Relaxed structures from a DFT study of a free-standing 1.86 nm thick (111) film of Cu (Fm-3m); 9 atomic layers, with 9 F atoms/nm² adsorbed in an ordered layer on the top face

They can include metastable forms, forms that only their symmetry keeps from distorting, and reference structures, such as a clean host or a free molecule. Many lattices were held, and may come from another functional.

A film (18 Cu and 1 F atoms), relaxed in PBEsol:
19
Lattice="3.7926 2.1896 0 -1.2642 2.1896 0 0 0 31.5" pbc="T T F"
Cu -0.003 1.455 7.573
Cu 1.262 3.645 7.571
Cu -0.002 2.913 9.604
Cu 2.526 2.913 9.604
Cu 1.251 2.171 11.658
Cu 2.516 4.361 11.655
Cu -0.023 1.425 13.714
Cu 1.243 3.616 13.714
Cu -0.025 2.864 15.771
Cu 2.501 2.863 15.777
Cu 1.238 2.104 17.838
Cu 2.505 4.296 17.829
Cu -0.026 1.335 19.89
Cu 1.248 3.532 19.894
Cu -0.007 2.767 21.921
Cu 2.528 2.771 21.98
Cu 1.295 2.042 23.932
Cu 2.494 4.196 24.022
F 0.136 1.374 25.367

A film (18 Cu and 1 F atoms), relaxed in PBEsol:
19
Lattice="3.7926 2.1896 0 -1.2642 2.1896 0 0 0 31.5" pbc="T T F"
Cu -0.005 1.452 7.523
Cu 1.257 3.64 7.525
Cu 0 2.915 9.557
Cu 2.528 2.915 9.557
Cu 1.261 2.183 11.609
Cu 2.525 4.373 11.614
Cu -0.003 1.453 13.673
Cu 1.257 3.641 13.671
Cu -0.003 2.913 15.739
Cu 2.527 2.914 15.733
Cu 1.265 2.185 17.795
Cu 2.526 4.373 17.805
Cu -0.005 1.452 19.865
Cu 1.248 3.635 19.859
Cu 2.511 2.905 21.893
Cu -0.009 2.909 21.954
Cu -1.25 2.193 23.905
Cu 1.215 2.156 24.001
F 1.388 3.716 25.344

A film (18 Cu and 1 F atoms), relaxed in r2SCAN:
19
Lattice="3.7926 2.1896 0 -1.2642 2.1896 0 0 0 31.5" pbc="T T F"
Cu -0.001 1.454 7.478
Cu 1.262 3.643 7.478
Cu -0.001 2.914 9.527
Cu 2.528 2.915 9.525
Cu 1.264 2.185 11.589
Cu 2.528 4.374 11.592
Cu -0.002 1.454 13.662
Cu 1.26 3.642 13.663
Cu -0.002 2.914 15.738
Cu 2.528 2.914 15.732
Cu 1.263 2.184 17.804
Cu 2.525 4.372 17.811
Cu -0.001 1.455 19.879
Cu 1.253 3.638 19.877
Cu 2.514 2.906 21.919
Cu -0.008 2.91 21.984
Cu -1.257 2.189 23.942
Cu 1.199 2.147 24.045
F 1.379 3.711 25.374

A film (18 Cu and 1 F atoms), relaxed in PBEsol:
19
Lattice="3.7926 2.1896 0 -1.2642 2.1896 0 0 0 31.5" pbc="T T F"
Cu -0.01 1.459 7.538
Cu 2.522 1.461 7.537
Cu 1.261 0.733 9.568
Cu 2.525 2.922 9.569
Cu 1.258 2.191 11.622
Cu 3.787 2.191 11.62
Cu -0.006 1.461 13.677
Cu 2.524 1.461 13.678
Cu 1.263 0.734 15.733
Cu 2.527 2.923 15.74
Cu 0.01 0.01 17.797
Cu 1.267 2.196 17.795
Cu 2.539 1.47 19.845
Cu 0.006 1.468 19.862
Cu 1.285 0.746 21.9
Cu 2.531 2.926 21.917
Cu 3.786 2.19 23.909
Cu 1.311 2.221 23.972
F 1.148 0.667 25.344

A film (18 Cu and 1 F atoms), relaxed in r2SCAN:
19
Lattice="3.7926 2.1896 0 -1.2642 2.1896 0 0 0 31.5" pbc="T T F"
Cu 0 1.464 7.484
Cu 2.529 1.464 7.485
Cu 1.265 0.735 9.532
Cu 2.529 2.924 9.534
Cu 0.001 0.005 11.594
Cu 1.264 2.194 11.597
Cu -0.003 1.462 13.665
Cu 2.527 1.464 13.665
Cu 1.263 0.734 15.731
Cu 2.527 2.923 15.739
Cu 0.001 0.005 17.805
Cu 1.26 2.191 17.804
Cu -0.003 1.463 19.882
Cu 2.528 1.464 19.866
Cu 1.275 0.74 21.934
Cu 2.523 2.921 21.952
Cu 1.323 2.228 24.023
Cu 3.785 2.19 23.952
F 1.148 0.668 25.379
